Relaxed surfaces of HgP2K4 (R-3m)

Miller indices refer to the conventional cell with roughly a = 5.7 Å, c = 27.0 Å. A slab's termination, or an adsorbate's site, needn't be the most stable one. Unless it was free, the lattice is the bulk crystal's, which may come from another functional.

A (0001) slab (2 Hg, 8 K and 4 P atoms), relaxed in r2SCAN+rVV10:
14
Lattice="5.6063 0 0 -2.8031 4.8552 0 0 0 31.357" pbc="T T F"
K 0 0 7.844
P 0 3.237 8.782
K 2.803 1.618 9.753
Hg 0 3.237 11.174
K 0 0 12.714
P 0 3.237 13.567
K 2.803 1.618 14.589
K 0 3.237 16.768
P 2.803 1.618 17.79
K 0 0 18.643
Hg 2.803 1.618 20.183
K 0 3.237 21.605
P 2.803 1.618 22.575
K 0 0 23.513

A (10-11) slab (3 Hg, 12 K and 6 P atoms), relaxed in r2SCAN+rVV10:
21
Lattice="5.6063 0 0 -2.8031 9.1357 0 0 0 28.8368" pbc="T T F"
K 2.803 1.413 7.8
K 0 5.525 8.662
P 0 2.367 9.204
Hg 2.803 9.125 9.568
P 2.803 6.79 10.043
K 2.803 3.672 10.68
K 0 7.964 11.485
K 0 2.027 12.537
K 2.803 6.372 13.434
P 2.803 3.208 14
Hg 2.803 0.86 14.418
P 0 7.648 14.837
K 0 4.484 15.402
K 2.803 8.829 16.3
K 2.803 2.892 17.352
K 0 7.184 18.156
P 0 4.065 18.793
Hg 0 1.731 19.269
P 2.803 8.489 19.633
K 2.803 5.331 20.175
K 2.803 0.307 21.037

A (10-17) slab (4 Hg, 16 K and 8 P atoms), relaxed in r2SCAN+rVV10:
28
Lattice="5.6063 0 0 -2.8031 14.4631 0 0 0 28.99" pbc="T T F"
K 0 6.766 7.617
P 2.803 8.407 8.14
K 0 10.28 8.406
Hg 2.803 6.845 9.955
K 2.803 10.121 10.983
P 0 12.009 11.211
K 2.803 13.763 11.354
K 0 3.708 11.598
P 2.803 5.459 11.901
K 0 7.271 12.206
Hg 0 10.641 13.168
K 0 14.165 13.74
P 0 1.48 13.921
K 2.803 3.384 14.27
K 2.803 7.276 14.72
P 0 9.18 15.069
K 2.803 10.958 15.25
Hg 0 0.019 15.822
K 0 3.389 16.784
P 2.803 5.201 17.089
K 0 6.953 17.392
K 0 11.36 17.636
P 2.803 13.114 17.779
K 2.803 0.539 18.007
Hg 2.803 3.815 19.035
K 0 0.38 20.584
P 2.803 2.253 20.85
K 0 3.894 21.373

A (1 0 -1 10) slab (5 Hg, 20 K and 10 P atoms), relaxed in r2SCAN+rVV10 with the first 21 atoms held:
35
Lattice="5.6063 0 0 0 18.5138 0 0 0 29.369" pbc="T T F"
P 2.803 6.159 12.055
K 0 8.001 12.073
K 0 4.251 12.157
Hg 0 11.563 12.327
K 0 0.36 12.496
K 0 15.125 12.58
P 2.803 16.966 12.598
P 0 10.403 14.413
K 2.803 12.245 14.431
K 2.803 8.495 14.515
Hg 2.803 15.807 14.685
K 2.803 0.855 14.938
K 2.803 4.604 14.854
P 0 2.696 14.956
P 2.803 14.648 16.771
K 0 16.489 16.789
K 0 12.739 16.873
Hg 0 1.537 17.042
K 0 8.849 17.212
K 0 5.099 17.296
P 2.803 6.94 17.314
K 0 6.875 7.704
K 0 10.495 7.834
P 2.803 8.59 7.938
Hg 2.803 7.317 9.964
K 2.803 14.59 10.185
K 2.803 10.833 10.334
P 0 12.757 10.26
K 2.803 2.266 19.035
P 0 0.342 19.109
K 2.803 17.023 19.184
Hg 2.803 5.783 19.405
P 2.803 4.51 21.431
K 0 2.605 21.535
K 0 6.225 21.665
